Relaxed structures: Fm-3m Cu(100) on I23 Bi12GeO20(100)

16 cells of Cu(100) on 1 of Bi12GeO20(100), with [01-1] along [001]; the film is strained by +0.2% and +0.2% in the plane and −0.2% along its normal. The learned potential PET-MAD placed the film on the substrate, for up to three pairs of terminations. DFT then relaxed up to 6 Å on each side of the interface, with the rest of the substrate held and the rest of the film rigid, and the same atoms of each slab alone.

The interface (48 Bi, 112 Cu, 4 Ge and 80 O atoms), relaxed in r2SCAN+rVV10:
244
Lattice="10.1127 0 0 0 10.1127 0 0 0 44.8" pbc="T T F"
O 3.459 5.045 6.642
O 6.66 5.066 6.645
Bi 6.849 0.262 7.144
Bi 5 3.392 7.099
Bi 5.116 6.715 7.099
Bi 3.261 9.844 7.147
O 7.903 2.098 7.468
O 2.202 8.006 7.463
O 0.222 3.726 7.599
O 9.889 6.387 7.599
O 5.136 1.267 7.789
O 4.972 8.838 7.795
Bi 1.959 4.95 8.145
Bi 8.158 5.164 8.151
O 3.146 3.088 8.347
Bi 9.818 1.906 8.411
O 6.968 7.024 8.351
Bi 0.289 8.207 8.412
O 2.481 0.173 9.013
O 7.629 9.938 9.012
O 5.867 3.922 9.111
O 4.243 6.187 9.109
Bi 3.268 1.909 10.145
Bi 6.843 8.205 10.145
O 8.792 2.553 10.185
Ge 5.055 5.056 10.208
O 1.318 7.559 10.183
Bi 6.854 1.759 10.448
O 1.328 2.568 10.431
O 8.782 7.541 10.435
Bi 3.256 8.353 10.448
O 3.977 4.139 11.238
O 6.13 5.974 11.241
O 7.649 0.158 11.672
O 2.467 9.956 11.669
Bi 0.152 1.771 12.109
Bi 8.288 4.904 12.055
Bi 1.825 5.208 12.055
Bi 9.961 8.342 12.109
O 7.036 3.077 12.264
O 3.077 7.036 12.264
O 4.934 1.349 12.784
O 9.99 3.708 12.841
O 0.123 6.405 12.841
O 5.179 8.764 12.784
O 1.98 1.98 13.361
O 8.133 8.133 13.361
Bi 5.208 3.286 13.515
Bi 4.904 6.827 13.515
Bi 3.231 0.152 13.57
Bi 6.881 9.961 13.57
O 2.557 4.934 13.992
O 7.556 5.179 13.992
O 9.09 1.023 14.317
O 1.023 9.09 14.317
O 6.405 2.5 15.218
Bi 1.771 3.231 15.188
Bi 8.342 6.881 15.188
O 3.708 7.613 15.218
Ge 0 0 15.341
O 3.708 2.5 15.463
Bi 8.342 3.231 15.493
Bi 1.771 6.881 15.493
O 6.405 7.613 15.463
O 1.023 1.023 16.364
O 9.09 9.09 16.364
O 7.556 4.934 16.689
O 2.557 5.179 16.689
Bi 6.881 0.152 17.111
Bi 3.231 9.961 17.111
Bi 4.904 3.286 17.166
Bi 5.208 6.827 17.166
O 8.133 1.98 17.32
O 1.98 8.133 17.32
O 0.123 3.708 17.84
O 9.99 6.405 17.84
O 5.179 1.349 17.897
O 4.934 8.764 17.897
O 3.077 3.077 18.417
O 7.036 7.036 18.417
Bi 9.961 1.771 18.572
Bi 1.825 4.904 18.626
Bi 8.288 5.208 18.626
Bi 0.152 8.342 18.572
O 2.5 0.123 19.048
O 7.613 9.99 19.048
O 6.079 4.033 19.374
O 4.033 6.079 19.374
Bi 3.286 1.825 20.245
Bi 6.827 8.288 20.245
O 8.764 2.557 20.274
O 1.349 7.556 20.274
Ge 5.056 5.056 20.397
Bi 6.827 1.825 20.549
O 1.349 2.557 20.519
O 8.764 7.556 20.519
Bi 3.286 8.288 20.549
O 4.009 4.045 21.404
O 6.102 6.054 21.42
O 7.515 0.133 21.768
O 2.569 9.966 21.768
Bi 0.146 1.751 22.126
Bi 8.216 4.863 22.11
Bi 1.896 5.232 22.14
Bi 9.977 8.328 22.147
O 7.018 3.063 22.399
O 3.091 7.031 22.389
O 9.945 3.662 22.915
O 0.118 6.389 22.881
O 5.133 8.78 23.039
O 4.955 1.327 23.066
O 2.035 1.987 23.317
O 8.09 8.134 23.347
Bi 3.261 0.116 23.745
Bi 6.836 9.969 23.747
Bi 5.17 3.263 23.837
Bi 4.905 6.859 23.845
O 2.558 4.948 24.144
O 7.561 5.151 24.128
O 9.181 1.117 24.284
O 0.855 8.852 24.299
Bi 1.772 3.085 25.149
Bi 8.33 6.943 25.137
Ge 0.014 10.077 25.229
Bi 8.478 3.193 25.256
O 6.503 2.522 25.409
Bi 1.653 6.819 25.387
O 3.581 7.66 25.391
O 3.731 2.545 25.541
O 6.404 7.625 25.516
O 1.341 0.854 25.943
O 8.889 9.31 26.22
Cu 3.823 2.893 27.519
Cu 6.379 2.864 27.479
Cu 6.283 7.93 27.489
Cu 3.756 7.955 27.465
Cu 3.836 0.359 27.714
Cu 6.285 0.36 27.716
Cu 3.786 5.414 27.681
Cu 6.341 5.398 27.674
Cu 8.861 5.438 27.729
Cu 1.344 0.395 27.817
Cu 8.78 0.493 27.76
Cu 8.881 2.967 27.845
Cu 1.277 5.451 27.771
Cu 8.924 7.988 27.78
Cu 1.25 2.977 27.874
Cu 1.295 7.96 27.857
Cu 5.072 1.669 29.395
Cu 5.078 4.128 29.357
Cu 5.07 6.704 29.367
Cu 7.564 6.736 29.409
Cu 5.065 9.161 29.368
Cu 7.551 9.222 29.446
Cu 0.003 1.648 29.518
Cu 2.597 1.672 29.476
Cu 7.55 1.665 29.462
Cu 0.008 4.221 29.548
Cu 2.599 4.172 29.463
Cu 7.544 4.186 29.464
Cu 2.6 6.711 29.477
Cu 10.1 6.716 29.511
Cu 2.591 9.227 29.469
Cu 0.016 9.271 29.519
Cu 1.302 0.394 31.246
Cu 3.834 0.384 31.233
Cu 6.31 0.378 31.227
Cu 8.833 0.391 31.246
Cu 1.291 2.919 31.25
Cu 3.829 2.916 31.243
Cu 6.318 2.914 31.237
Cu 8.843 2.924 31.25
Cu 3.835 5.433 31.229
Cu 1.302 5.458 31.239
Cu 6.312 5.453 31.218
Cu 8.827 5.456 31.244
Cu 3.825 7.968 31.242
Cu 6.317 7.962 31.228
Cu 8.842 7.984 31.241
Cu 1.29 7.976 31.25
Cu 0.013 1.654 33.009
Cu 2.541 1.654 33.009
Cu 5.069 1.654 33.009
Cu 7.598 1.654 33.009
Cu 0.013 4.182 33.009
Cu 2.541 4.182 33.009
Cu 5.069 4.182 33.009
Cu 7.598 4.182 33.009
Cu 0.013 6.71 33.009
Cu 2.541 6.71 33.009
Cu 5.069 6.71 33.009
Cu 7.598 6.71 33.009
Cu 0.013 9.238 33.009
Cu 2.541 9.238 33.009
Cu 5.069 9.238 33.009
Cu 7.598 9.238 33.009
Cu 1.278 0.391 34.759
Cu 3.806 0.391 34.759
Cu 6.334 0.391 34.759
Cu 8.862 0.391 34.759
Cu 1.278 2.919 34.759
Cu 3.806 2.919 34.759
Cu 6.334 2.919 34.759
Cu 8.862 2.919 34.759
Cu 1.278 5.447 34.759
Cu 3.806 5.447 34.759
Cu 6.334 5.447 34.759
Cu 8.862 5.447 34.759
Cu 1.278 7.975 34.759
Cu 3.806 7.975 34.759
Cu 6.334 7.975 34.759
Cu 8.862 7.975 34.759
Cu 0.012 1.652 36.533
Cu 2.541 1.652 36.533
Cu 5.069 1.652 36.533
Cu 7.597 1.652 36.533
Cu 0.012 4.181 36.533
Cu 2.541 4.181 36.533
Cu 5.069 4.181 36.533
Cu 7.597 4.181 36.533
Cu 0.012 6.709 36.533
Cu 2.541 6.709 36.533
Cu 5.069 6.709 36.533
Cu 7.597 6.709 36.533
Cu 0.012 9.237 36.533
Cu 2.541 9.237 36.533
Cu 5.069 9.237 36.533
Cu 7.597 9.237 36.533
Cu 1.277 0.388 38.246
Cu 3.805 0.388 38.246
Cu 6.334 0.388 38.246
Cu 8.862 0.388 38.246
Cu 1.277 2.917 38.246
Cu 3.805 2.917 38.246
Cu 6.334 2.917 38.246
Cu 8.862 2.917 38.246
Cu 1.277 5.445 38.246
Cu 3.805 5.445 38.246
Cu 6.334 5.445 38.246
Cu 8.862 5.445 38.246
Cu 1.277 7.973 38.246
Cu 3.805 7.973 38.246
Cu 6.334 7.973 38.246
Cu 8.862 7.973 38.246

The slab of I23 Bi12GeO20(100) alone (48 Bi, 4 Ge and 80 O atoms), relaxed in r2SCAN+rVV10:
132
Lattice="10.1127 0 0 0 10.1127 0 0 0 33.6" pbc="T T F"
O 3.459 5.045 6.983
O 6.66 5.066 6.985
Bi 5 3.392 7.439
Bi 5.116 6.715 7.439
Bi 6.849 0.262 7.484
Bi 3.261 9.844 7.487
O 7.903 2.098 7.808
O 2.202 8.006 7.803
O 0.222 3.726 7.94
O 9.889 6.387 7.939
O 5.136 1.267 8.13
O 4.972 8.838 8.136
Bi 1.959 4.95 8.486
Bi 8.158 5.164 8.492
O 3.146 3.088 8.687
O 6.968 7.024 8.691
Bi 9.818 1.906 8.751
Bi 0.289 8.207 8.752
O 2.481 0.173 9.353
O 4.243 6.187 9.449
O 7.629 9.938 9.353
O 5.867 3.922 9.451
Bi 3.268 1.909 10.485
O 8.792 2.553 10.526
Ge 5.055 5.056 10.548
O 1.318 7.559 10.524
Bi 6.843 8.205 10.486
Bi 6.854 1.759 10.789
O 1.328 2.568 10.771
O 8.782 7.541 10.775
Bi 3.256 8.353 10.788
O 3.977 4.139 11.578
O 6.13 5.974 11.582
O 7.649 0.158 12.012
O 2.467 9.956 12.01
Bi 0.152 1.771 12.45
Bi 8.288 4.904 12.395
Bi 1.825 5.208 12.395
Bi 9.961 8.342 12.45
O 7.036 3.077 12.604
O 3.077 7.036 12.604
O 4.934 1.349 13.125
O 5.179 8.764 13.125
O 9.99 3.708 13.181
O 0.123 6.405 13.181
O 1.98 1.98 13.701
O 8.133 8.133 13.701
Bi 3.231 0.152 13.911
Bi 5.208 3.286 13.856
Bi 4.904 6.827 13.856
Bi 6.881 9.961 13.911
O 2.557 4.934 14.332
O 7.556 5.179 14.332
O 9.09 1.023 14.658
O 1.023 9.09 14.658
Bi 1.771 3.231 15.529
Bi 8.342 6.881 15.529
O 6.405 2.5 15.559
O 3.708 7.613 15.559
Ge 0 0 15.681
O 3.708 2.5 15.804
Bi 8.342 3.231 15.833
Bi 1.771 6.881 15.833
O 6.405 7.613 15.804
O 1.023 1.023 16.704
O 9.09 9.09 16.704
O 7.556 4.934 17.03
O 2.557 5.179 17.03
Bi 6.881 0.152 17.452
Bi 4.904 3.286 17.506
Bi 5.208 6.827 17.506
Bi 3.231 9.961 17.452
O 8.133 1.98 17.661
O 1.98 8.133 17.661
O 5.179 1.349 18.238
O 0.123 3.708 18.181
O 9.99 6.405 18.181
O 4.934 8.764 18.238
O 3.077 3.077 18.758
O 7.036 7.036 18.758
Bi 9.961 1.771 18.912
Bi 0.152 8.342 18.912
Bi 1.825 4.904 18.967
Bi 8.288 5.208 18.967
O 2.5 0.123 19.389
O 7.613 9.99 19.389
O 6.079 4.033 19.714
O 4.033 6.079 19.714
Bi 3.286 1.825 20.585
O 8.764 2.557 20.615
O 1.349 7.556 20.615
Bi 6.827 8.288 20.585
Ge 5.056 5.056 20.737
Bi 6.827 1.825 20.89
O 1.349 2.557 20.86
O 8.764 7.556 20.86
Bi 3.286 8.288 20.89
O 3.965 4.07 21.736
O 6.147 6.043 21.737
O 7.621 0.166 22.139
O 2.491 9.947 22.139
Bi 0.155 1.708 22.53
O 6.874 3.258 22.523
Bi 8.1 4.964 22.488
Bi 2.012 5.149 22.488
O 3.24 6.854 22.523
Bi 9.957 8.405 22.531
O 4.99 1.322 23.22
O 5.122 8.79 23.219
O 9.609 3.509 23.471
O 0.503 6.605 23.472
O 1.92 2.048 23.798
O 8.193 8.063 23.798
Bi 3.314 0.084 24.083
Bi 5.165 3.214 24.141
Bi 4.947 6.898 24.141
Bi 6.798 10.028 24.082
O 2.473 5.023 24.544
O 7.64 5.089 24.544
O 9.193 1.1 24.691
O 0.918 9.012 24.693
O 6.749 2.333 25.235
O 3.363 7.78 25.235
Bi 8.573 3.214 25.391
Bi 1.54 6.899 25.391
O 3.899 2.23 25.707
O 6.213 7.883 25.708
Ge -0.001 0.001 25.764
Bi 1.979 2.853 25.771
Bi 8.133 7.26 25.772
O 1.145 0.997 26.6
O 8.965 9.118 26.599

The strained slab of Fm-3m Cu(100) alone (112 Cu atoms), relaxed in r2SCAN+rVV10:
112
Lattice="10.1127 0 0 0 10.1127 0 0 0 24" pbc="T T F"
Cu 0.046 1.281 6.729
Cu 2.574 1.278 6.728
Cu 5.102 1.28 6.728
Cu 7.63 1.277 6.729
Cu 0.041 3.809 6.729
Cu 2.569 3.806 6.729
Cu 5.097 3.808 6.728
Cu 7.626 3.805 6.729
Cu 0.044 6.336 6.729
Cu 2.572 6.334 6.729
Cu 5.101 6.337 6.729
Cu 7.628 6.332 6.728
Cu 0.043 8.865 6.729
Cu 2.571 8.862 6.728
Cu 5.099 8.864 6.728
Cu 7.628 8.861 6.729
Cu 1.309 0.015 8.453
Cu 3.837 0.015 8.453
Cu 6.364 0.014 8.452
Cu 8.893 0.015 8.453
Cu 1.308 2.543 8.453
Cu 3.836 2.543 8.453
Cu 6.363 2.542 8.452
Cu 8.892 2.543 8.453
Cu 1.307 5.071 8.453
Cu 3.835 5.071 8.453
Cu 6.362 5.07 8.453
Cu 8.891 5.071 8.453
Cu 1.307 7.6 8.452
Cu 3.835 7.6 8.453
Cu 6.364 7.599 8.453
Cu 8.892 7.599 8.453
Cu 0.044 1.279 10.233
Cu 2.572 1.279 10.234
Cu 5.1 1.279 10.234
Cu 7.628 1.279 10.233
Cu 0.043 3.807 10.233
Cu 2.571 3.808 10.233
Cu 5.099 3.806 10.234
Cu 7.627 3.807 10.233
Cu 0.043 6.335 10.233
Cu 2.571 6.336 10.233
Cu 5.099 6.335 10.233
Cu 7.627 6.336 10.233
Cu 0.044 8.864 10.233
Cu 2.572 8.864 10.233
Cu 5.1 8.863 10.234
Cu 7.628 8.864 10.233
Cu 1.308 0.015 12.002
Cu 3.836 0.015 12.002
Cu 6.364 0.015 12.002
Cu 8.892 0.015 12.002
Cu 1.308 2.543 12.002
Cu 3.836 2.543 12.002
Cu 6.364 2.543 12.002
Cu 8.892 2.543 12.002
Cu 1.308 5.071 12.002
Cu 3.836 5.071 12.002
Cu 6.364 5.071 12.002
Cu 8.892 5.071 12.002
Cu 1.308 7.6 12.002
Cu 3.836 7.6 12.002
Cu 6.364 7.6 12.002
Cu 8.892 7.6 12.002
Cu 0.044 1.28 13.751
Cu 2.572 1.28 13.751
Cu 5.101 1.28 13.751
Cu 7.629 1.28 13.751
Cu 0.044 3.808 13.751
Cu 2.572 3.808 13.751
Cu 5.101 3.808 13.751
Cu 7.629 3.808 13.751
Cu 0.044 6.336 13.751
Cu 2.572 6.336 13.751
Cu 5.101 6.336 13.751
Cu 7.629 6.336 13.751
Cu 0.044 8.864 13.751
Cu 2.572 8.864 13.751
Cu 5.101 8.864 13.751
Cu 7.629 8.864 13.751
Cu 1.307 0.013 15.526
Cu 3.835 0.013 15.526
Cu 6.363 0.013 15.526
Cu 8.891 0.013 15.526
Cu 1.307 2.542 15.526
Cu 3.835 2.542 15.526
Cu 6.363 2.542 15.526
Cu 8.891 2.542 15.526
Cu 1.307 5.07 15.526
Cu 3.835 5.07 15.526
Cu 6.363 5.07 15.526
Cu 8.891 5.07 15.526
Cu 1.307 7.598 15.526
Cu 3.835 7.598 15.526
Cu 6.363 7.598 15.526
Cu 8.891 7.598 15.526
Cu 0.044 1.278 17.239
Cu 2.572 1.278 17.239
Cu 5.1 1.278 17.239
Cu 7.628 1.278 17.239
Cu 0.044 3.806 17.239
Cu 2.572 3.806 17.239
Cu 5.1 3.806 17.239
Cu 7.628 3.806 17.239
Cu 0.044 6.334 17.239
Cu 2.572 6.334 17.239
Cu 5.1 6.334 17.239
Cu 7.628 6.334 17.239
Cu 0.044 8.862 17.239
Cu 2.572 8.862 17.239
Cu 5.1 8.862 17.239
Cu 7.628 8.862 17.239

The interface (48 Bi, 112 Cu, 4 Ge and 80 O atoms), relaxed in r2SCAN+rVV10:
244
Lattice="10.1127 0 0 0 10.1127 0 0 0 46.08" pbc="T T F"
O 8.972 1.001 7.118
O 1.145 9.11 7.122
Ge 0.001 0 7.958
O 6.221 2.245 8.014
Bi 8.149 2.859 7.955
Bi 1.971 7.251 7.95
O 3.896 7.87 8.02
Bi 1.538 3.21 8.337
Bi 8.581 6.895 8.337
O 3.36 2.311 8.523
O 6.755 7.786 8.522
O 0.919 1.095 9.029
O 9.195 9.016 9.027
O 7.653 5.002 9.185
O 2.462 5.104 9.184
Bi 6.803 0.087 9.648
Bi 4.951 3.212 9.598
Bi 5.166 6.891 9.602
Bi 3.314 10.018 9.65
O 8.195 2.045 9.933
O 1.918 8.063 9.93
O 0.509 3.506 10.27
O 9.601 6.607 10.272
O 5.13 1.319 10.518
O 4.985 8.787 10.519
Bi 9.955 1.7 11.199
O 3.253 3.267 11.223
Bi 2.003 4.959 11.244
Bi 8.112 5.151 11.246
O 6.859 6.84 11.225
Bi 0.159 8.413 11.198
O 2.491 0.169 11.6
O 7.625 9.943 11.599
O 6.146 4.064 12.009
O 3.967 6.046 12.006
Bi 3.286 1.825 12.848
Bi 6.827 8.288 12.848
O 8.764 2.557 12.878
O 1.349 7.556 12.878
Ge 5.056 5.056 13
O 1.349 2.557 13.123
O 8.764 7.556 13.123
Bi 6.827 1.825 13.152
Bi 3.286 8.288 13.152
O 4.033 4.033 14.023
O 6.079 6.079 14.023
O 7.613 0.123 14.349
O 2.5 9.99 14.349
Bi 0.152 1.771 14.825
Bi 8.288 4.904 14.771
Bi 1.825 5.208 14.771
Bi 9.961 8.342 14.825
O 7.036 3.077 14.98
O 3.077 7.036 14.98
O 4.934 1.349 15.5
O 5.179 8.764 15.5
O 9.99 3.708 15.557
O 0.123 6.405 15.557
O 1.98 1.98 16.077
O 8.133 8.133 16.077
Bi 5.208 3.286 16.232
Bi 4.904 6.827 16.232
Bi 3.231 0.152 16.286
Bi 6.881 9.961 16.286
O 2.557 4.934 16.708
O 7.556 5.179 16.708
O 9.09 1.023 17.034
O 1.023 9.09 17.034
O 6.405 2.5 17.934
Bi 1.771 3.231 17.904
Bi 8.342 6.881 17.904
O 3.708 7.613 17.934
Ge 0 0 18.057
O 3.708 2.5 18.179
Bi 8.342 3.231 18.209
Bi 1.771 6.881 18.209
O 6.405 7.613 18.179
O 1.023 1.023 19.08
O 9.09 9.09 19.08
O 7.556 4.934 19.405
O 2.557 5.179 19.405
Bi 6.881 0.152 19.827
Bi 3.231 9.961 19.827
Bi 4.904 3.286 19.882
Bi 5.208 6.827 19.882
O 8.133 1.98 20.036
O 1.98 8.133 20.036
O 5.179 1.349 20.613
O 0.123 3.708 20.556
O 9.99 6.405 20.556
O 4.934 8.764 20.613
O 3.077 3.077 21.133
O 7.036 7.036 21.133
Bi 9.961 1.771 21.288
Bi 1.825 4.904 21.342
Bi 8.288 5.208 21.342
Bi 0.152 8.342 21.288
O 2.453 0.155 21.723
O 7.662 9.958 21.722
O 6.069 4.022 22.041
O 4.048 6.09 22.05
O 8.794 2.635 22.926
O 1.324 7.486 22.932
Bi 3.29 1.81 22.951
Ge 5.063 5.056 23.044
Bi 6.83 8.302 22.955
Bi 6.928 1.807 23.168
Bi 3.196 8.306 23.161
O 1.389 2.574 23.439
O 8.734 7.539 23.436
O 4.009 4.061 24.068
O 6.127 6.048 24.061
O 7.791 0.114 24.334
O 2.344 10.002 24.335
O 7.019 3.007 25.059
Bi 8.339 4.774 25.117
Bi 1.793 5.345 25.12
O 3.112 7.117 25.058
Bi 0.473 1.794 25.235
Bi 9.677 8.329 25.214
O 4.885 1.323 25.329
O 5.264 8.782 25.343
Bi 5.093 3.321 26.106
O 10.059 3.698 26.063
O 0.091 6.433 26.061
Bi 5.029 6.78 26.111
Bi 6.786 0.028 26.221
Bi 3.363 10.083 26.213
O 2.29 1.931 26.34
O 7.88 8.2 26.355
O 7.298 5.041 26.889
O 2.851 5.094 26.886
Cu 10.092 3.73 28.198
Cu 0.08 6.408 28.196
Cu 2.442 1.387 28.439
Cu 7.54 3.713 28.385
Cu 2.556 3.845 28.39
Cu 7.617 6.296 28.384
Cu 2.633 6.426 28.386
Cu 7.747 8.752 28.442
Cu 7.619 1.244 28.536
Cu 10.063 1.229 28.474
Cu 0.124 8.909 28.474
Cu 2.567 8.895 28.541
Cu 5.065 1.308 28.566
Cu 5.118 8.83 28.57
Cu 5.067 3.789 28.733
Cu 5.11 6.351 28.736
Cu 8.93 5.047 30.092
Cu 1.245 5.093 30.094
Cu 1.305 0.065 30.234
Cu 1.231 2.627 30.165
Cu 8.88 2.579 30.173
Cu 8.952 7.511 30.166
Cu 1.301 7.561 30.174
Cu 6.375 10.089 30.25
Cu 8.881 10.075 30.233
Cu 3.811 0.051 30.251
Cu 3.713 2.543 30.262
Cu 6.392 2.514 30.283
Cu 3.754 5.079 30.296
Cu 6.425 5.06 30.296
Cu 3.789 7.624 30.286
Cu 6.47 7.596 30.262
Cu 0.023 1.293 31.986
Cu 2.533 1.295 32.028
Cu 5.085 1.28 32.009
Cu 7.636 1.263 32.017
Cu 0.023 3.823 32.001
Cu 2.513 3.821 32.021
Cu 5.079 3.794 32.007
Cu 7.649 3.803 32.018
Cu 0.046 6.317 32.001
Cu 2.532 6.336 32.018
Cu 5.104 6.345 32.007
Cu 7.668 6.318 32.021
Cu 0.048 8.847 31.986
Cu 7.651 8.845 32.028
Cu 2.548 8.876 32.018
Cu 5.099 8.86 32.009
Cu 1.299 0.013 33.783
Cu 3.827 0.013 33.783
Cu 6.356 0.013 33.783
Cu 8.884 0.013 33.783
Cu 1.299 2.542 33.783
Cu 3.827 2.542 33.783
Cu 6.356 2.542 33.783
Cu 8.884 2.542 33.783
Cu 1.299 5.07 33.783
Cu 3.827 5.07 33.783
Cu 6.356 5.07 33.783
Cu 8.884 5.07 33.783
Cu 1.299 7.598 33.783
Cu 3.827 7.598 33.783
Cu 6.356 7.598 33.783
Cu 8.884 7.598 33.783
Cu 0.036 1.278 35.532
Cu 2.564 1.278 35.532
Cu 5.092 1.278 35.532
Cu 7.62 1.278 35.532
Cu 0.036 3.806 35.532
Cu 2.564 3.806 35.532
Cu 5.092 3.806 35.532
Cu 7.62 3.806 35.532
Cu 0.036 6.335 35.532
Cu 2.564 6.335 35.532
Cu 5.092 6.335 35.532
Cu 7.62 6.335 35.532
Cu 0.036 8.863 35.532
Cu 2.564 8.863 35.532
Cu 5.092 8.863 35.532
Cu 7.62 8.863 35.532
Cu 1.299 0.012 37.306
Cu 3.827 0.012 37.306
Cu 6.355 0.012 37.306
Cu 8.883 0.012 37.306
Cu 1.299 2.54 37.306
Cu 3.827 2.54 37.306
Cu 6.355 2.54 37.306
Cu 8.883 2.54 37.306
Cu 1.299 5.068 37.306
Cu 3.827 5.068 37.306
Cu 6.355 5.068 37.306
Cu 8.883 5.068 37.306
Cu 1.299 7.597 37.306
Cu 3.827 7.597 37.306
Cu 6.355 7.597 37.306
Cu 8.883 7.597 37.306
Cu 0.035 1.276 39.02
Cu 2.563 1.276 39.02
Cu 5.092 1.276 39.02
Cu 7.62 1.276 39.02
Cu 0.035 3.804 39.02
Cu 2.563 3.804 39.02
Cu 5.092 3.804 39.02
Cu 7.62 3.804 39.02
Cu 0.035 6.333 39.02
Cu 2.563 6.333 39.02
Cu 5.092 6.333 39.02
Cu 7.62 6.333 39.02
Cu 0.035 8.861 39.02
Cu 2.563 8.861 39.02
Cu 5.092 8.861 39.02
Cu 7.62 8.861 39.02
